Relaxed structures from a DFT study of the step B2H6(g) → BH3* + BH3(g) (at the two atoms of one dimer (bare Si and bare Ge)) on otherwise H-covered Si(001)-2×1

They can include metastable forms, forms that only their symmetry keeps from distorting, and reference structures, such as a clean host or a free molecule. Many lattices were held, and may come from another functional. Learned potentials proposed many of the starting structures, and made any amorphous part.

A slab (1 B, 1 Ge, 49 H and 111 Si atoms), relaxed in r2SCAN+rVV10 with the first 64 atoms held:
162
Lattice="15.3748 0 0 0 15.3748 0 0 0 21" pbc="T T F"
H 1.922 0.789 4.75
H 5.766 0.789 4.75
H 9.609 0.789 4.75
H 13.453 0.789 4.75
H 1.922 3.055 4.75
H 5.766 3.055 4.75
H 9.609 3.055 4.75
H 13.453 3.055 4.75
H 1.922 4.633 4.75
H 5.766 4.633 4.75
H 9.609 4.633 4.75
H 13.453 4.633 4.75
H 1.922 6.899 4.75
H 5.766 6.899 4.75
H 9.609 6.899 4.75
H 13.453 6.899 4.75
H 1.922 8.476 4.75
H 5.766 8.476 4.75
H 9.609 8.476 4.75
H 13.453 8.476 4.75
H 1.922 10.742 4.75
H 5.766 10.742 4.75
H 9.609 10.742 4.75
H 13.453 10.742 4.75
H 1.922 12.32 4.75
H 5.766 12.32 4.75
H 9.609 12.32 4.75
H 13.453 12.32 4.75
H 1.922 14.586 4.75
H 5.766 14.586 4.75
H 9.609 14.586 4.75
H 13.453 14.586 4.75
Si 1.922 1.922 5.718
Si 5.766 1.922 5.718
Si 9.609 1.922 5.718
Si 13.453 1.922 5.718
Si 1.922 5.766 5.718
Si 5.766 5.766 5.718
Si 9.609 5.766 5.718
Si 13.453 5.766 5.718
Si 1.922 9.609 5.718
Si 5.766 9.609 5.718
Si 9.609 9.609 5.718
Si 13.453 9.609 5.718
Si 1.922 13.453 5.718
Si 5.766 13.453 5.718
Si 9.609 13.453 5.718
Si 13.453 13.453 5.718
Si 0 1.922 7.077
Si 3.844 1.922 7.077
Si 7.687 1.922 7.077
Si 11.531 1.922 7.077
Si 0 5.766 7.077
Si 3.844 5.766 7.077
Si 7.687 5.766 7.077
Si 11.531 5.766 7.077
Si 0 9.609 7.077
Si 3.844 9.609 7.077
Si 7.687 9.609 7.077
Si 11.531 9.609 7.077
Si 0 13.453 7.077
Si 3.844 13.453 7.077
Si 7.687 13.453 7.077
Si 11.531 13.453 7.077
Si 3.877 0 8.433
Si 7.656 0 8.433
Si 11.563 0 8.433
Si 15.343 0 8.432
Si 3.875 3.844 8.432
Si 7.65 3.841 8.426
Si 11.568 3.841 8.427
Si 15.341 3.844 8.433
Si 3.878 7.687 8.436
Si 7.664 7.687 8.439
Si 11.561 7.687 8.439
Si 15.338 7.687 8.437
Si 3.875 11.531 8.432
Si 7.65 11.534 8.426
Si 11.568 11.533 8.427
Si 15.341 11.531 8.433
Si 1.922 0 9.704
Si 9.609 0 9.707
Si 1.921 3.844 9.705
Si 9.608 3.833 9.683
Si 1.921 7.687 9.705
Si 9.613 7.687 9.727
Si 1.921 11.531 9.705
Si 9.608 11.542 9.683
Si 5.767 0 9.873
Si 13.454 0 9.871
Si 5.765 3.842 9.87
Si 13.452 3.845 9.874
Si 5.773 7.687 9.876
Si 13.448 7.687 9.883
Si 5.765 11.533 9.87
Si 13.452 11.53 9.873
Si 1.922 1.922 11.018
Si 9.61 1.924 11.014
Si 9.621 5.737 11.011
Si 1.921 5.766 11.019
Si 1.921 9.609 11.019
Si 9.621 9.638 11.011
Si 1.922 13.453 11.018
Si 9.61 13.45 11.014
Si 5.766 1.923 11.274
Si 13.455 1.921 11.271
Si 5.763 5.761 11.274
Si 13.446 5.761 11.283
Si 5.763 9.613 11.274
Si 13.446 9.614 11.283
Si 5.766 13.452 11.274
Si 13.455 13.454 11.271
Si 0.11 1.922 12.511
Si 3.734 1.922 12.511
Si 7.8 1.921 12.509
Si 11.422 1.917 12.506
Si 7.803 5.708 12.504
Si 11.411 5.735 12.521
Si 0.109 5.765 12.514
Si 3.732 5.765 12.514
Si 0.109 9.609 12.514
Si 3.732 9.61 12.514
Si 11.411 9.64 12.521
Si 7.803 9.666 12.504
Si 0.11 13.453 12.511
Si 3.734 13.453 12.511
Si 7.8 13.454 12.509
Si 11.422 13.457 12.506
Si 8.548 7.687 13.49
Si 0.718 0 13.729
Si 3.126 0 13.729
Si 8.408 0 13.725
Si 10.815 0 13.723
Si 0.718 3.843 13.73
Si 3.125 3.842 13.731
Si 10.826 3.822 13.749
Si 0.717 7.687 13.732
Si 3.125 7.687 13.731
Si 0.718 11.532 13.73
Si 3.125 11.533 13.731
Si 10.826 11.553 13.749
Si 8.423 3.819 13.758
Ge 10.974 7.687 13.834
Si 8.422 11.556 13.758
H 0.185 0 15.122
H 3.661 0 15.122
H 7.873 0 15.118
H 11.351 0 15.116
H 0.184 3.841 15.124
H 3.661 3.842 15.124
H 7.869 3.825 15.143
H 11.366 3.814 15.14
H 0.186 7.687 15.126
H 3.661 7.688 15.124
H 8.27 7.686 15.07
H 0.184 11.533 15.124
H 3.661 11.533 15.124
H 7.869 11.549 15.142
H 11.366 11.561 15.14
B 9.63 7.691 15.459
H 9.625 6.649 16.047
H 9.623 8.738 16.036

A slab (1 B, 1 Ge, 49 H and 111 Si atoms), relaxed in rev-vdW-DF2 with the first 64 atoms held:
162
Lattice="15.3748 0 0 0 15.3748 0 0 0 21" pbc="T T F"
H 1.922 0.789 4.75
H 5.766 0.789 4.75
H 9.609 0.789 4.75
H 13.453 0.789 4.75
H 1.922 3.055 4.75
H 5.766 3.055 4.75
H 9.609 3.055 4.75
H 13.453 3.055 4.75
H 1.922 4.633 4.75
H 5.766 4.633 4.75
H 9.609 4.633 4.75
H 13.453 4.633 4.75
H 1.922 6.899 4.75
H 5.766 6.899 4.75
H 9.609 6.899 4.75
H 13.453 6.899 4.75
H 1.922 8.476 4.75
H 5.766 8.476 4.75
H 9.609 8.476 4.75
H 13.453 8.476 4.75
H 1.922 10.742 4.75
H 5.766 10.742 4.75
H 9.609 10.742 4.75
H 13.453 10.742 4.75
H 1.922 12.32 4.75
H 5.766 12.32 4.75
H 9.609 12.32 4.75
H 13.453 12.32 4.75
H 1.922 14.586 4.75
H 5.766 14.586 4.75
H 9.609 14.586 4.75
H 13.453 14.586 4.75
Si 1.922 1.922 5.718
Si 5.766 1.922 5.718
Si 9.609 1.922 5.718
Si 13.453 1.922 5.718
Si 1.922 5.766 5.718
Si 5.766 5.766 5.718
Si 9.609 5.766 5.718
Si 13.453 5.766 5.718
Si 1.922 9.609 5.718
Si 5.766 9.609 5.718
Si 9.609 9.609 5.718
Si 13.453 9.609 5.718
Si 1.922 13.453 5.718
Si 5.766 13.453 5.718
Si 9.609 13.453 5.718
Si 13.453 13.453 5.718
Si 0 1.922 7.077
Si 3.844 1.922 7.077
Si 7.687 1.922 7.077
Si 11.531 1.922 7.077
Si 0 5.766 7.077
Si 3.844 5.766 7.077
Si 7.687 5.766 7.077
Si 11.531 5.766 7.077
Si 0 9.609 7.077
Si 3.844 9.609 7.077
Si 7.687 9.609 7.077
Si 11.531 9.609 7.077
Si 0 13.453 7.077
Si 3.844 13.453 7.077
Si 7.687 13.453 7.077
Si 11.531 13.453 7.077
Si 3.877 0 8.445
Si 7.656 0 8.445
Si 11.563 0 8.445
Si 15.344 0 8.443
Si 3.875 3.844 8.444
Si 7.649 3.841 8.438
Si 11.569 3.841 8.438
Si 15.342 3.844 8.445
Si 3.878 7.687 8.447
Si 7.663 7.687 8.449
Si 11.561 7.687 8.45
Si 15.339 7.687 8.448
Si 3.875 11.531 8.444
Si 7.649 11.534 8.438
Si 11.569 11.533 8.438
Si 15.342 11.531 8.445
Si 1.923 0 9.729
Si 9.609 0 9.73
Si 1.921 3.844 9.729
Si 9.609 3.832 9.703
Si 1.921 7.687 9.73
Si 9.612 7.687 9.748
Si 1.921 11.531 9.729
Si 9.609 11.543 9.703
Si 5.768 0 9.894
Si 13.455 0 9.89
Si 5.765 3.841 9.892
Si 13.452 3.846 9.895
Si 5.773 7.687 9.896
Si 13.449 7.687 9.902
Si 5.765 11.533 9.892
Si 13.453 11.529 9.895
Si 9.61 1.925 11.047
Si 9.621 5.736 11.042
Si 9.621 9.638 11.042
Si 9.611 13.449 11.047
Si 1.922 1.922 11.053
Si 1.92 5.766 11.055
Si 1.92 9.609 11.055
Si 1.922 13.453 11.054
Si 5.766 1.922 11.304
Si 13.455 1.921 11.299
Si 5.763 5.763 11.304
Si 13.443 5.763 11.313
Si 5.763 9.612 11.304
Si 13.443 9.612 11.313
Si 5.766 13.452 11.304
Si 13.455 13.453 11.299
Si 11.426 1.918 12.546
Si 7.803 5.706 12.545
Si 7.803 9.668 12.545
Si 11.426 13.457 12.546
Si 0.107 1.922 12.553
Si 3.737 1.922 12.554
Si 7.797 1.922 12.551
Si 11.408 5.743 12.564
Si 0.104 5.765 12.555
Si 3.735 5.765 12.557
Si 0.104 9.609 12.555
Si 3.735 9.61 12.557
Si 11.408 9.632 12.564
Si 0.107 13.453 12.553
Si 3.737 13.453 12.554
Si 7.797 13.453 12.55
Si 8.579 7.687 13.522
Si 0.714 0 13.783
Si 3.13 0 13.784
Si 8.405 0 13.777
Si 10.82 0 13.775
Si 0.712 3.844 13.784
Si 3.129 3.842 13.785
Si 8.421 3.817 13.812
Si 10.833 3.823 13.8
Si 0.712 7.687 13.785
Si 3.129 7.687 13.786
Si 0.712 11.531 13.785
Si 3.129 11.532 13.785
Si 8.421 11.557 13.812
Si 10.833 11.552 13.8
Ge 11.033 7.688 13.942
H 8.247 7.687 15.115
H 0.168 -0.001 15.186
H 3.677 0 15.186
H 7.858 -0.001 15.18
H 11.368 0 15.177
H 0.168 3.841 15.187
H 3.676 3.843 15.187
H 7.856 3.827 15.206
H 11.385 3.816 15.2
H 0.169 7.687 15.189
H 3.676 7.687 15.188
H 0.168 11.533 15.188
H 3.676 11.533 15.187
H 7.856 11.547 15.206
H 11.384 11.559 15.2
B 9.59 7.688 15.517
H 9.607 6.636 16.102
H 9.605 8.739 16.102

A slab (1 B, 1 Ge, 49 H and 111 Si atoms), relaxed in PBEsol with the first 64 atoms held:
162
Lattice="15.3748 0 0 0 15.3748 0 0 0 21" pbc="T T F"
H 1.922 0.789 4.75
H 5.766 0.789 4.75
H 9.609 0.789 4.75
H 13.453 0.789 4.75
H 1.922 3.055 4.75
H 5.766 3.055 4.75
H 9.609 3.055 4.75
H 13.453 3.055 4.75
H 1.922 4.633 4.75
H 5.766 4.633 4.75
H 9.609 4.633 4.75
H 13.453 4.633 4.75
H 1.922 6.899 4.75
H 5.766 6.899 4.75
H 9.609 6.899 4.75
H 13.453 6.899 4.75
H 1.922 8.476 4.75
H 5.766 8.476 4.75
H 9.609 8.476 4.75
H 13.453 8.476 4.75
H 1.922 10.742 4.75
H 5.766 10.742 4.75
H 9.609 10.742 4.75
H 13.453 10.742 4.75
H 1.922 12.32 4.75
H 5.766 12.32 4.75
H 9.609 12.32 4.75
H 13.453 12.32 4.75
H 1.922 14.586 4.75
H 5.766 14.586 4.75
H 9.609 14.586 4.75
H 13.453 14.586 4.75
Si 1.922 1.922 5.718
Si 5.766 1.922 5.718
Si 9.609 1.922 5.718
Si 13.453 1.922 5.718
Si 1.922 5.766 5.718
Si 5.766 5.766 5.718
Si 9.609 5.766 5.718
Si 13.453 5.766 5.718
Si 1.922 9.609 5.718
Si 5.766 9.609 5.718
Si 9.609 9.609 5.718
Si 13.453 9.609 5.718
Si 1.922 13.453 5.718
Si 5.766 13.453 5.718
Si 9.609 13.453 5.718
Si 13.453 13.453 5.718
Si 0 1.922 7.077
Si 3.844 1.922 7.077
Si 7.687 1.922 7.077
Si 11.531 1.922 7.077
Si 0 5.766 7.077
Si 3.844 5.766 7.077
Si 7.687 5.766 7.077
Si 11.531 5.766 7.077
Si 0 9.609 7.077
Si 3.844 9.609 7.077
Si 7.687 9.609 7.077
Si 11.531 9.609 7.077
Si 0 13.453 7.077
Si 3.844 13.453 7.077
Si 7.687 13.453 7.077
Si 11.531 13.453 7.077
Si 3.879 0 8.433
Si 7.654 0 8.433
Si 11.565 0 8.433
Si 15.341 0 8.431
Si 3.876 3.844 8.432
Si 7.647 3.841 8.425
Si 11.572 3.841 8.426
Si 15.339 3.844 8.433
Si 3.88 7.687 8.436
Si 7.663 7.687 8.439
Si 11.562 7.687 8.44
Si 15.335 7.687 8.437
Si 3.876 11.531 8.432
Si 7.647 11.534 8.425
Si 11.572 11.533 8.426
Si 15.339 11.531 8.433
Si 1.922 0 9.704
Si 9.609 0 9.707
Si 1.921 3.844 9.704
Si 9.609 3.832 9.678
Si 1.921 7.687 9.704
Si 9.612 7.687 9.73
Si 1.921 11.53 9.704
Si 9.609 11.543 9.678
Si 5.767 0 9.874
Si 13.454 0 9.871
Si 5.764 3.842 9.871
Si 13.452 3.846 9.876
Si 5.774 7.687 9.877
Si 13.447 7.687 9.885
Si 5.764 11.532 9.872
Si 13.452 11.529 9.876
Si 1.922 1.922 11.02
Si 9.61 1.926 11.014
Si 9.62 5.734 11.012
Si 1.92 5.766 11.021
Si 1.92 9.609 11.021
Si 9.62 9.64 11.012
Si 9.61 13.449 11.014
Si 1.922 13.453 11.02
Si 5.765 1.923 11.273
Si 13.455 1.921 11.27
Si 5.762 5.762 11.274
Si 13.442 5.762 11.285
Si 5.762 9.612 11.274
Si 13.443 9.612 11.285
Si 5.765 13.452 11.273
Si 13.455 13.454 11.27
Si 0.109 1.922 12.51
Si 3.735 1.922 12.51
Si 7.798 1.922 12.506
Si 11.424 1.917 12.504
Si 7.802 5.704 12.503
Si 11.407 5.741 12.524
Si 0.106 5.766 12.513
Si 3.733 5.765 12.514
Si 0.106 9.609 12.513
Si 3.733 9.61 12.514
Si 11.407 9.634 12.524
Si 7.802 9.67 12.503
Si 0.109 13.453 12.51
Si 3.735 13.453 12.51
Si 7.798 13.453 12.506
Si 11.424 13.457 12.504
Si 8.591 7.687 13.452
Si 0.722 0 13.725
Si 3.122 0 13.725
Si 8.411 0 13.718
Si 10.81 0 13.717
Si 0.721 3.844 13.726
Si 3.121 3.842 13.727
Si 10.824 3.821 13.745
Si 0.72 7.687 13.727
Si 3.121 7.687 13.728
Si 0.721 11.531 13.726
Si 3.121 11.533 13.727
Si 10.824 11.554 13.745
Si 8.428 3.816 13.755
Si 8.428 11.559 13.755
Ge 11.008 7.687 13.865
H 0.189 0 15.134
H 3.656 0.001 15.133
H 7.876 -0.001 15.126
H 11.345 0 15.125
H 0.189 3.841 15.135
H 3.655 3.842 15.135
H 0.19 7.687 15.137
H 3.656 7.688 15.136
H 8.263 7.686 15.061
H 0.189 11.533 15.135
H 3.655 11.533 15.135
H 7.874 3.824 15.155
H 11.361 3.811 15.152
H 7.875 11.55 15.155
H 11.361 11.564 15.152
B 9.592 7.689 15.429
H 9.614 6.639 16.027
H 9.612 8.741 16.022
